Relaxed structures from a DFT study of these cases:
- an O vacancy near the interface of amorphous SiO2 on amorphous InGaZnO4
- an O vacancy with added 2 H near the interface of amorphous SiO2 on amorphous InGaZnO4

They can include metastable forms and reference structures, such as a clean host or a free molecule. Learned potentials proposed many of the starting structures, and made any amorphous part.

A periodic cell (Ga20H2In20O149Si35Zn20, charge +2), relaxed in HSE06:
246
Lattice="11 0 0 0 11 0 0 0 26.3236" pbc="T T T"
O 6.862 4.584 0.029
Si 9.283 10.137 0.072
O 7.592 10.009 0.168
O 4.598 10.345 0.279
O 9.712 0.599 0.446
O 6.668 1.944 0.392
Zn 0.471 5.845 0.532
O 1.557 7.522 0.509
Zn 8.801 2.203 0.615
O 4.611 3.835 0.564
Ga 6.24 0.205 0.68
O 2.095 2.557 0.704
O 1.933 10.457 0.78
In 5.408 5.849 0.925
O 9.582 6.053 1.043
O 6.751 7.444 1.136
O 9.986 9.095 1.135
Ga 0.878 8.877 1.815
Zn 2.997 3.943 1.915
In 8.718 7.62 1.954
In 1.796 1.102 2.154
O 9.059 3.295 2.188
O 1.063 4.846 2.214
Zn 4.479 9.574 2.432
O 6.053 10.944 2.464
O 4.337 5.539 2.695
O 2.56 8.579 2.796
Ga 10.655 3.779 2.887
O 10.861 7.614 3.118
O 0.656 10.417 3.099
O 3.435 0.053 3.239
O 6.018 3.023 3.202
O 0.485 2.218 3.401
O 3.16 2.634 3.362
Zn 7.867 2.67 3.526
Zn 3.58 7.138 3.644
O 8.147 8.628 3.72
Ga 5.562 4.669 3.822
Zn 0.796 6.057 3.839
Zn 7.391 10.423 3.795
In 4.991 1.343 3.875
O 7.03 5.796 4.043
O 5.018 8.44 4.018
Ga 2.178 9.973 4.096
O 8.545 0.951 4.231
O 10.253 4.754 4.512
In 10.621 0.744 4.608
Zn 6.657 7.601 4.652
O 2.39 6.293 4.947
In 9.944 8.277 4.856
Ga 2.497 2.322 5.057
O 6.138 0.074 5.202
O 1.736 0.662 5.326
O 4.768 4.758 5.488
O 7.334 3.351 5.6
In 8.348 5.219 5.567
O 2.586 9.132 5.655
Zn 4.992 9.507 5.735
O 10.607 9.968 5.711
O 4.226 2.037 5.793
O 1.797 3.687 6.114
Zn 10.816 3.791 6.224
Ga 3.093 5.024 6.237
O 0.219 7.174 6.222
O 8.589 7.293 6.202
In 7.912 1.343 6.301
O 10.085 1.988 6.272
Ga 1.97 7.623 6.486
Ga 5.67 3.631 6.68
O 6.083 8.023 6.655
In 1.937 10.587 7.167
Ga 4.486 1.055 7.438
O 9.463 4.977 7.388
O 3.162 6.487 7.407
O 4.246 10.231 7.393
O 8.11 10.483 7.357
O 6.104 1.946 7.497
Ga 7.6 8.657 7.549
Zn 10.018 10.021 7.527
O 6.526 5.034 7.717
Ga 10.119 6.802 7.665
O 3.91 3.96 7.882
Zn 5.219 6.7 7.853
O 2.764 1.309 8.066
O 1.744 8.71 8.237
Zn 10.362 1.814 8.283
O 0.304 0.122 8.379
O 8.461 2.385 8.366
Ga 2.411 3.003 8.541
O 9.334 8.34 8.475
Ga 7.952 4.183 8.674
O 0.605 3.33 8.776
O 0.457 6.241 8.9
Ga 6.784 1.58 9.245
O 6.879 8.892 9.333
In 2.398 7.009 9.45
In 4.823 9.611 9.379
O 5.093 0.69 9.503
O 4.455 7.608 9.499
Zn 4.821 4.111 9.722
Ga 10.829 4.73 9.713
O 6.601 3.356 9.922
Zn 1.133 9.666 9.951
O 8.998 4.931 10.06
H 6.641 7.178 10.212
In 8.608 9.809 10.15
O 3.231 2.939 10.28
O 7.788 0.682 10.484
O 3.604 5.528 10.626
O 6.49 6.347 10.715
O 3.069 10.098 10.73
O 10.516 10.308 10.767
In 3.57 1.077 11.096
O 1.546 7.951 11.198
O 9.857 2.372 11.419
O 0.655 4.89 11.375
Ga 4.816 6.616 11.544
Zn 2.482 4.166 11.561
Ga 8.163 5.781 11.598
In 7.773 2.433 11.73
Ga 10.776 0.814 11.819
H 6.955 9.223 11.909
O 1.503 1.445 12.015
O 5.737 1.793 12.092
O 7.886 9.337 12.137
O 4.836 8.327 12.334
Zn 10.648 3.695 12.605
O 7.533 4.311 12.552
In 0.537 6.707 12.584
In 2.807 8.998 12.68
Zn 8.575 7.641 13.038
O 4.744 5.482 13.146
O 3.744 0.709 13.245
O 10.013 10.867 13.313
O 2.436 6.701 13.434
Si 5.301 1.15 13.516
O 2.604 3.998 13.491
O 10.386 8.216 13.498
Zn 8.077 10.934 13.524
O 10.347 5.346 13.675
O 6.155 10.719 13.725
O 1.387 9.92 13.831
O 8.292 1.859 13.874
In 2.014 1.864 14.016
Si 3.293 5.423 13.963
Ga 5.603 8.932 13.964
O 10.933 2.485 14.095
In 6.199 4.068 14.109
Si 10.828 9.67 14.092
O 7.038 7.893 14.447
O 5.452 2.278 14.635
O 3.99 9.028 14.796
Si 9.511 2.333 14.872
Si 9.858 5.25 15.229
O 9.09 3.826 15.394
O 6.441 5.437 15.499
O 3.555 5.509 15.537
O 8.85 6.476 15.577
O 10.229 9.78 15.605
Si 7.251 6.774 15.681
O 2.305 1.902 15.957
O 9.739 1.332 16.104
O 0.178 5.348 16.131
Si 4.023 9.596 16.338
O 5.349 10.527 16.372
O 7.887 10.621 16.578
Si 9.497 10.818 16.619
O 2.712 10.414 16.74
O 4.539 3.622 17.024
Si 3.738 5.011 17.07
O 6.756 7.459 17.052
Si 2.513 0.968 17.225
Si 6.523 0.076 17.341
O 4.289 8.39 17.348
O 6.356 1.679 17.485
O 2.245 4.878 17.693
Si 0.686 5.322 17.659
Si 5.022 2.448 18.013
O 4.665 5.983 17.977
Si 5.41 7.408 17.971
O 3.818 1.377 18.103
O 10.058 10.626 18.103
O 1.254 1.058 18.212
O 0.543 6.829 18.246
O 10.72 4.33 18.491
O 6.45 10.428 18.812
Si 10.941 0.634 19.018
O 10.027 1.929 19.326
O 5.89 7.942 19.428
O 5.362 3.081 19.457
O 2.534 7.916 19.618
Si 1.062 7.249 19.712
Si 10.381 3.427 19.788
Si 5.852 9.489 19.974
O 4.286 9.778 20.268
O 0.351 10.924 20.389
O 3.125 4.056 20.46
O 0.096 8.309 20.456
O 1.168 5.898 20.577
O 0.684 3.355 20.74
Si 4.696 3.831 20.706
O 9.139 4.026 20.654
Si 3.271 8.672 20.848
O 5.334 5.304 20.929
Si 1.736 4.5 21.125
Si 0.581 9.623 21.29
O 6.62 9.749 21.354
O 2.135 9.431 21.701
O 4.008 7.548 21.754
O 4.903 2.959 22.044
Si 5.02 6.352 22.114
Si 8.796 3.948 22.231
O 7.495 3.045 22.508
O 6.433 6.992 22.515
O 1.905 4.715 22.711
O 10.785 9.807 22.662
O 8.867 8.06 22.835
O 8.532 5.423 22.88
Si 6.705 10.381 22.851
O 6.043 0.847 22.955
Si 6.079 2.446 23.013
O 10.107 3.416 23.007
O 8.294 10.617 23.1
Si 7.87 6.86 23.19
O 4.378 5.51 23.365
Si 9.405 9.494 23.384
Si 2.917 5.041 23.907
O 6.044 9.437 23.966
O 5.756 2.959 24.52
Si 10.525 3.457 24.567
O 0.685 2.361 24.811
O 2.944 3.675 24.787
O 2.398 6.329 24.766
O 7.654 6.878 24.814
O 9.672 9.475 24.973
O 2.829 9.1 25.09
O 2.935 0.923 25.151
O 10.871 4.946 25.164
O 9.101 3.21 25.342
Si 2.189 2.373 25.412
In 6.31 8.386 25.636
In 8.71 5.277 25.715
Si 2.772 7.589 25.715
Si 3.06 10.486 25.927
Si 5.913 3.271 26.089
O 4.332 7.335 26.217

A periodic cell (Ga20H2In20O149Si35Zn20, charge +2), relaxed in HSE06:
246
Lattice="11 0 0 0 11 0 0 0 26.3236" pbc="T T T"
O 6.859 4.606 0.017
Si 9.292 10.155 0.039
O 7.601 10.026 0.143
O 4.593 10.38 0.292
O 9.718 0.621 0.396
O 6.684 1.973 0.403
Zn 0.491 5.872 0.505
O 1.573 7.549 0.5
Zn 8.812 2.219 0.632
O 4.614 3.861 0.581
Ga 6.259 0.23 0.658
O 2.104 2.582 0.707
O 1.922 10.483 0.764
In 5.426 5.871 0.929
O 9.609 6.083 1.039
O 6.791 7.451 1.143
O 10.006 9.129 1.11
Ga 0.884 8.934 1.787
Zn 3.005 3.983 1.913
In 8.765 7.65 1.972
In 1.804 1.139 2.149
O 9.083 3.328 2.182
O 1.087 4.891 2.197
O 6.081 0 2.441
Zn 4.486 9.647 2.382
O 4.353 5.587 2.697
O 2.528 8.634 2.785
Ga 10.673 3.83 2.881
O 10.84 7.673 3.118
O 0.665 10.483 3.094
O 3.442 0.109 3.21
O 6.032 3.103 3.187
O 0.522 2.28 3.401
O 3.203 2.699 3.376
Zn 7.888 2.756 3.543
Zn 3.567 7.193 3.584
O 8.179 8.696 3.724
In 5.009 1.411 3.838
Ga 5.588 4.742 3.831
Zn 0.789 6.117 3.809
Zn 7.408 10.498 3.795
O 5 8.495 3.929
O 7.064 5.861 4.043
Ga 2.191 10.023 4.088
O 8.587 1.007 4.223
O 10.264 4.828 4.49
Zn 6.644 7.682 4.532
In 10.668 0.796 4.602
O 2.388 6.367 4.906
In 9.967 8.348 4.879
O 6.098 0.126 5.143
Ga 2.545 2.392 5.068
O 1.815 0.725 5.325
O 7.378 3.395 5.535
O 4.817 4.911 5.521
In 8.326 5.288 5.623
O 2.636 9.187 5.647
Zn 4.975 9.572 5.662
O 10.724 10.016 5.71
O 4.3 2.189 5.814
O 1.841 3.761 6.106
Zn 10.856 3.888 6.181
Ga 3.087 5.112 6.17
In 8.014 1.435 6.279
O 10.188 2.06 6.254
O 0.249 7.251 6.252
O 8.64 7.354 6.261
Ga 1.995 7.696 6.492
O 6.115 8.091 6.515
Ga 5.664 3.641 6.657
O 8.19 10.518 7.167
In 2.014 10.669 7.168
O 4.26 10.323 7.343
O 6.212 1.972 7.44
O 9.544 5.018 7.379
O 3.15 6.518 7.387
Ga 4.548 1.147 7.452
Zn 5.29 6.618 7.513
Ga 7.63 8.733 7.46
Zn 10.067 10.104 7.518
O 6.666 5.046 7.592
Ga 10.136 6.874 7.687
O 4.059 4.063 7.96
O 2.821 1.434 8.072
Zn 10.512 1.904 8.259
O 8.572 2.39 8.325
O 1.871 8.759 8.276
O 0.387 0.17 8.37
O 9.368 8.439 8.483
Ga 2.546 3.128 8.624
Ga 8.025 4.178 8.645
O 0.713 3.424 8.843
O 0.44 6.341 8.963
Ga 6.888 1.583 9.181
O 4.642 7.591 9.21
O 6.894 9.076 9.187
In 4.89 9.691 9.279
O 5.156 0.779 9.412
In 2.404 7.056 9.488
Ga 10.814 4.803 9.737
Zn 4.997 4.345 9.84
H 5.315 7.187 9.811
O 6.71 3.319 9.898
Zn 1.17 9.716 9.944
O 8.962 4.989 10.044
In 8.632 9.767 10.156
O 3.363 3.065 10.361
O 7.823 0.663 10.461
O 3.227 10.144 10.642
O 6.058 5.927 10.746
O 10.536 10.333 10.727
O 3.404 5.715 10.761
In 3.694 1.145 11.043
O 1.621 8.076 11.265
O 9.846 2.397 11.416
O 0.599 4.937 11.416
Ga 7.81 5.728 11.507
Zn 2.409 4.189 11.602
In 7.748 2.387 11.712
Ga 10.765 0.838 11.78
Ga 4.704 6.406 11.924
H 6.928 9.141 11.878
O 1.534 1.364 11.961
O 5.676 1.637 12.091
O 7.856 9.277 12.104
O 4.802 8.212 12.406
Zn 10.545 3.756 12.625
O 7.504 4.215 12.61
In 0.603 6.749 12.615
In 2.881 9.241 12.66
Zn 8.5 7.511 12.96
O 3.712 0.47 13.216
O 4.668 5.213 13.347
O 9.974 10.855 13.256
O 10.309 8.197 13.409
Si 5.251 0.983 13.523
O 2.482 3.843 13.538
O 2.436 6.522 13.489
Zn 8.045 10.865 13.479
O 10.307 5.395 13.698
O 1.328 9.905 13.838
O 6.143 10.591 13.753
O 8.217 1.799 13.876
In 1.942 1.74 13.983
O 10.877 2.427 14.037
Ga 5.581 8.814 14.031
Si 10.761 9.64 14.034
Si 3.178 5.224 14.094
In 6.255 3.88 14.226
O 7.006 7.765 14.483
O 5.36 2.122 14.633
Si 9.471 2.273 14.837
O 3.95 8.971 14.826
Si 9.838 5.207 15.245
O 9.059 3.773 15.351
O 10.141 9.729 15.543
O 6.431 5.314 15.562
O 3.413 5.394 15.657
O 8.829 6.4 15.675
Si 7.226 6.665 15.732
O 2.339 1.79 15.905
O 9.704 1.279 16.074
O 0.165 5.235 16.15
Si 3.979 9.519 16.373
O 5.302 10.456 16.409
O 7.843 10.575 16.584
Si 9.452 10.766 16.589
O 2.663 10.325 16.787
O 4.494 3.548 17.088
O 6.704 7.359 17.089
Si 2.484 0.898 17.211
Si 3.664 4.918 17.177
Si 6.485 0.013 17.359
O 4.249 8.303 17.368
O 6.312 1.615 17.51
Si 0.629 5.239 17.694
O 2.178 4.769 17.814
Si 5.363 7.326 18.011
O 1.194 1.064 18.147
O 3.771 1.295 18.125
Si 4.976 2.364 18.06
O 4.601 5.909 18.052
O 10.04 10.575 18.064
O 0.49 6.761 18.246
O 10.636 4.269 18.513
O 6.429 10.365 18.829
Si 10.918 0.587 18.982
O 9.995 1.858 19.352
O 5.316 2.986 19.509
O 5.85 7.886 19.457
O 2.484 7.862 19.61
Si 1.011 7.196 19.707
Si 10.338 3.36 19.815
Si 5.809 9.438 19.987
O 4.238 9.728 20.253
O 0.39 10.86 20.323
O 0.048 8.262 20.448
O 3.099 4.03 20.491
O 1.115 5.853 20.584
Si 4.666 3.783 20.737
O 9.093 3.954 20.675
O 0.655 3.313 20.753
Si 3.231 8.614 20.836
O 5.334 5.248 20.934
Si 1.699 4.467 21.141
Si 0.556 9.579 21.263
O 6.56 9.722 21.371
O 3.987 7.495 21.729
O 2.097 9.357 21.706
O 4.862 2.931 22.087
Si 5.014 6.316 22.101
Si 8.766 3.914 22.253
O 7.463 3.02 22.55
O 6.421 6.97 22.502
O 10.742 9.821 22.614
O 1.877 4.707 22.725
O 8.852 8.046 22.815
O 8.517 5.404 22.872
Si 6.663 10.359 22.862
O 6.006 0.824 22.986
Si 6.045 2.422 23.047
O 10.088 3.396 23.02
O 8.254 10.597 23.093
Si 7.859 6.842 23.177
O 4.37 5.489 23.358
Si 9.38 9.485 23.359
Si 2.905 5.048 23.906
O 6.011 9.413 23.979
O 5.722 2.943 24.548
Si 10.523 3.468 24.574
O 0.684 2.373 24.821
O 2.939 3.695 24.801
O 2.41 6.351 24.756
O 7.655 6.874 24.802
O 9.669 9.473 24.945
O 2.938 0.943 25.147
O 2.846 9.121 25.084
O 10.877 4.962 25.151
Si 2.189 2.39 25.416
O 9.105 3.234 25.361
In 6.338 8.38 25.643
In 8.719 5.296 25.73
Si 2.788 7.608 25.708
Si 3.061 10.507 25.921
Si 5.911 3.288 26.104
O 4.347 7.354 26.22
